Relaxed structures from a DFT study of these cases:
- H2 adsorbed on β-Si3N4(0001) with 6.0 OH and 6.0 NH per nm², carrying the product of O-H* + MoOF4 → O-MoOF3* + HF
- the reaction MoOF3* + H2 → MoHOF2* + HF on β-Si3N4(0001) with 6.0 OH and 6.0 NH per nm², carrying the product of O-H* + MoOF4 → O-MoOF3* + HF
- the reaction MoOF3* + H2 → MoHF3(OH)* on β-Si3N4(0001) with 6.0 OH and 6.0 NH per nm², carrying the product of O-H* + MoOF4 → O-MoOF3* + HF

They can include metastable forms and reference structures, such as a clean host or a free molecule. Learned potentials proposed many of the starting structures, and made any amorphous part.

A slab (F3H35MoN60O10Si45), relaxed in r2SCAN+rVV10 with the first 60 atoms held:
154
Lattice="13.1581 0 0 -6.5791 11.3953 0 0 0 27.5" pbc="T T F"
H 10.907 0.976 6
H 6.859 1.361 6
H 1.971 1.461 6
H 4.328 4.775 6
H 0.28 5.159 6
H 8.55 5.26 6
H -2.251 8.573 6
H 6.859 8.958 6
H 1.971 9.058 6
H 4.546 1.866 6.36
H -0.657 2.727 6.36
H 9.268 3.005 6.359
H -2.033 5.664 6.36
H 5.922 6.525 6.36
H 2.69 6.803 6.359
H 4.546 9.463 6.36
H -0.657 10.323 6.36
H -3.89 10.602 6.359
N 8.772 0 7.197
Si 10.487 0.212 7.197
Si 7.731 1.378 7.197
Si 1.52 2.207 7.197
N -0.203 2.392 7.197
N 4.609 2.426 7.197
N 8.752 2.779 7.197
N 2.193 3.798 7.197
Si 3.908 4.011 7.197
Si 1.152 5.177 7.197
Si 8.099 6.006 7.197
N -1.97 6.225 7.197
N 6.376 6.19 7.197
N 2.173 6.577 7.197
N -4.386 7.597 7.197
Si -2.672 7.809 7.197
Si 7.731 8.975 7.197
Si 1.52 9.804 7.197
N -0.203 9.989 7.197
N 4.609 10.023 7.197
N -4.406 10.375 7.197
N 4.386 0 8.649
N 10.985 1.02 8.649
N 1.97 1.372 8.649
N 6.782 1.406 8.649
Si 5.059 1.591 8.649
Si -1.152 2.42 8.649
Si 9.251 3.586 8.649
N -2.193 3.798 8.649
N 4.406 4.818 8.649
N 0.203 5.205 8.649
N 8.549 5.171 8.649
Si -1.52 5.39 8.649
Si 5.427 6.218 8.649
Si 2.672 7.384 8.649
N 4.386 7.597 8.649
N -2.173 8.617 8.649
N 1.97 8.969 8.649
N 6.782 9.003 8.649
Si 5.059 9.188 8.649
Si -1.152 10.017 8.649
Si -3.908 11.183 8.649
N 8.774 0 10.111
Si 10.493 0.2 10.095
Si 7.742 1.388 10.098
Si 1.51 2.206 10.103
N -0.217 2.393 10.098
N 4.616 2.414 10.1
N 8.768 2.789 10.1
N 2.19 3.796 10.113
Si 3.908 4.001 10.096
Si 1.161 5.187 10.098
Si 8.076 6.006 10.097
N -1.96 6.21 10.102
N 6.352 6.196 10.102
N 2.173 6.596 10.1
N -4.384 7.593 10.114
Si -2.667 7.794 10.091
Si 7.738 8.985 10.096
Si 1.505 9.808 10.095
N -0.222 9.985 10.109
N 4.611 10.008 10.096
N -4.386 10.382 10.103
N 10.997 1.002 11.542
N 4.375 4.82 11.536
N 0.22 5.208 11.549
N 8.51 5.165 11.545
N 1.939 8.984 11.548
N 6.787 8.992 11.533
N 4.405 -0.001 11.65
N 1.966 1.377 11.554
N 6.808 1.411 11.556
Si 5.081 1.597 11.565
Si -1.154 2.407 11.562
Si 9.252 3.608 11.558
Si -1.492 5.388 11.566
Si 5.391 6.208 11.559
Si 2.648 7.404 11.571
N -2.169 8.593 11.557
Si 5.074 9.181 11.557
Si -1.163 9.997 11.578
Si -3.9 11.195 11.57
N -2.187 3.802 11.664
N 4.369 7.604 11.662
N 4.599 2.489 12.929
N -4.414 10.307 12.932
Si 10.482 0.225 13.004
Si 7.752 1.381 13.003
Si 1.558 2.209 13.018
N -0.152 2.407 12.964
N 8.773 2.748 12.972
Si 3.892 4.03 13.011
Si 1.151 5.154 13.017
Si 8.078 5.99 13.01
N 6.38 6.194 12.969
N -2.02 6.259 12.957
N 2.135 6.537 12.953
Si -2.758 7.792 12.962
Si 7.713 8.961 13.003
Si 1.559 9.818 13.015
N -0.179 10.009 13.037
N 4.582 10.05 12.961
N 8.781 0.012 13.115
N 2.193 3.796 13.14
N 8.722 7.575 13.103
H -0.413 10.896 13.489
H 9.55 2.651 13.624
H -0.464 3.111 13.633
H 6.073 6.894 13.643
H 4.147 9.427 13.641
H -2.391 5.634 13.669
H 2.798 6.611 13.719
H 4.811 2.02 13.803
H -4.155 10.75 13.809
O 10.926 1.092 14.315
O 1.99 1.317 14.326
O 6.746 1.372 14.298
H 11.852 1.381 14.252
H 8.427 4.236 14.262
O 4.332 4.853 14.349
O 0.196 5.078 14.345
H 5.258 5.136 14.309
O 8.609 5.187 14.327
O 6.765 8.927 14.331
O 2.191 9.031 14.294
H 6.067 9.598 14.297
O -2.338 8.563 14.366
H -0.337 5.866 14.502
H 1.65 8.342 14.697
H 2.44 1.789 15.03
H 7.029 0.837 15.051
F -2.044 11.075 15.069
F -0.037 7.983 15.441
Mo -1.25 9.438 15.522
F 0.27 10.486 15.9
O -1.93 9.169 17.01

A slab (F3H37MoN60O10Si45), relaxed in r2SCAN+rVV10 with the first 60 atoms held:
156
Lattice="13.1581 0 0 -6.5791 11.3953 0 0 0 27.5" pbc="T T F"
H 10.907 0.976 6
H 6.859 1.361 6
H 1.971 1.461 6
H 4.328 4.775 6
H 0.28 5.159 6
H 8.55 5.26 6
H -2.251 8.573 6
H 6.859 8.958 6
H 1.971 9.058 6
H 4.546 1.866 6.36
H -0.657 2.727 6.36
H 9.268 3.005 6.359
H -2.033 5.664 6.36
H 5.922 6.525 6.36
H 2.69 6.803 6.359
H 4.546 9.463 6.36
H -0.657 10.323 6.36
H -3.89 10.602 6.359
N 8.772 0 7.197
Si 10.487 0.212 7.197
Si 7.731 1.378 7.197
Si 1.52 2.207 7.197
N -0.203 2.392 7.197
N 4.609 2.426 7.197
N 8.752 2.779 7.197
N 2.193 3.798 7.197
Si 3.908 4.011 7.197
Si 1.152 5.177 7.197
Si 8.099 6.006 7.197
N -1.97 6.225 7.197
N 6.376 6.19 7.197
N 2.173 6.577 7.197
N -4.386 7.597 7.197
Si -2.672 7.809 7.197
Si 7.731 8.975 7.197
Si 1.52 9.804 7.197
N -0.203 9.989 7.197
N 4.609 10.023 7.197
N -4.406 10.375 7.197
N 4.386 0 8.649
N 10.985 1.02 8.649
N 1.97 1.372 8.649
N 6.782 1.406 8.649
Si 5.059 1.591 8.649
Si -1.152 2.42 8.649
Si 9.251 3.586 8.649
N -2.193 3.798 8.649
N 4.406 4.818 8.649
N 0.203 5.205 8.649
N 8.549 5.171 8.649
Si -1.52 5.39 8.649
Si 5.427 6.218 8.649
Si 2.672 7.384 8.649
N 4.386 7.597 8.649
N -2.173 8.617 8.649
N 1.97 8.969 8.649
N 6.782 9.003 8.649
Si 5.059 9.188 8.649
Si -1.152 10.017 8.649
Si -3.908 11.183 8.649
N 8.778 0.005 10.112
Si 10.496 0.2 10.099
Si 7.741 1.389 10.1
Si 1.508 2.211 10.1
N -0.219 2.393 10.101
N 4.618 2.417 10.1
N 8.765 2.793 10.103
N 2.192 3.797 10.11
Si 3.909 4.003 10.096
Si 1.16 5.186 10.1
Si 8.076 6.001 10.099
N -1.963 6.21 10.1
N 6.353 6.193 10.102
N 2.173 6.596 10.102
N 8.767 7.59 10.118
Si -2.674 7.793 10.081
Si 7.736 8.983 10.097
Si 1.514 9.81 10.099
N -0.214 9.985 10.096
N 4.62 10.008 10.102
N -4.397 10.385 10.102
N 4.375 4.826 11.536
N -2.201 8.623 11.522
N 1.976 8.997 11.55
N 6.79 8.987 11.547
N 4.397 0.009 11.636
N 11.004 0.993 11.552
N 1.961 1.385 11.555
N 6.805 1.409 11.555
Si 5.083 1.599 11.566
Si -1.158 2.406 11.567
Si 9.242 3.601 11.571
N 0.22 5.195 11.55
N 8.515 5.169 11.553
Si -1.493 5.384 11.562
Si 5.397 6.208 11.56
Si 2.652 7.407 11.569
Si 5.073 9.179 11.564
Si -1.161 10.013 11.554
Si -3.899 11.206 11.559
N -2.194 3.798 11.673
N 4.375 7.601 11.666
N 4.605 2.499 12.928
N -2.012 6.279 12.929
Si -2.729 7.81 12.928
N -0.16 9.976 12.937
N -4.418 10.334 12.932
Si 10.483 0.215 13.016
Si 7.734 1.34 13.01
Si 1.558 2.224 13.01
N -0.154 2.416 12.972
N 8.747 2.729 12.978
Si 3.891 4.038 13.01
Si 1.145 5.172 13.025
Si 8.1 6.002 13.017
N 6.4 6.208 12.963
N 2.128 6.552 12.951
Si 7.731 8.976 13.001
Si 1.531 9.803 13.021
N 4.599 10.039 12.985
N 2.191 3.808 13.136
N 8.749 7.595 13.142
N 2.21 11.388 13.13
H 9.522 2.639 13.635
H -0.47 3.122 13.636
H -2.253 5.688 13.718
H 6.064 6.873 13.655
H 4.164 9.415 13.663
H -0.592 10.409 13.745
H 4.865 2.057 13.802
H 2.728 6.699 13.755
H -4.227 10.827 13.798
H 11.856 1.395 14.236
O 10.939 1.085 14.323
O 2.017 1.343 14.329
O 6.726 1.329 14.315
H 8.423 4.243 14.267
H 5.276 5.104 14.322
O 8.605 5.194 14.34
O -2.224 8.642 14.286
O 4.343 4.85 14.352
O 0.197 5.108 14.356
O 2.038 9.035 14.369
O 6.858 8.97 14.394
H 6.14 9.622 14.379
H -0.096 5.956 14.721
H 1.391 8.45 14.79
H 7.031 0.799 15.058
H 2.341 1.887 15.052
F -0.193 7.715 15.617
H -2.219 6.936 15.925
H -4.469 8.79 15.879
Mo -1.887 8.593 16.061
F -0.738 10.104 16.062
O -3.664 8.886 16.419
F -1.6 8.187 17.835
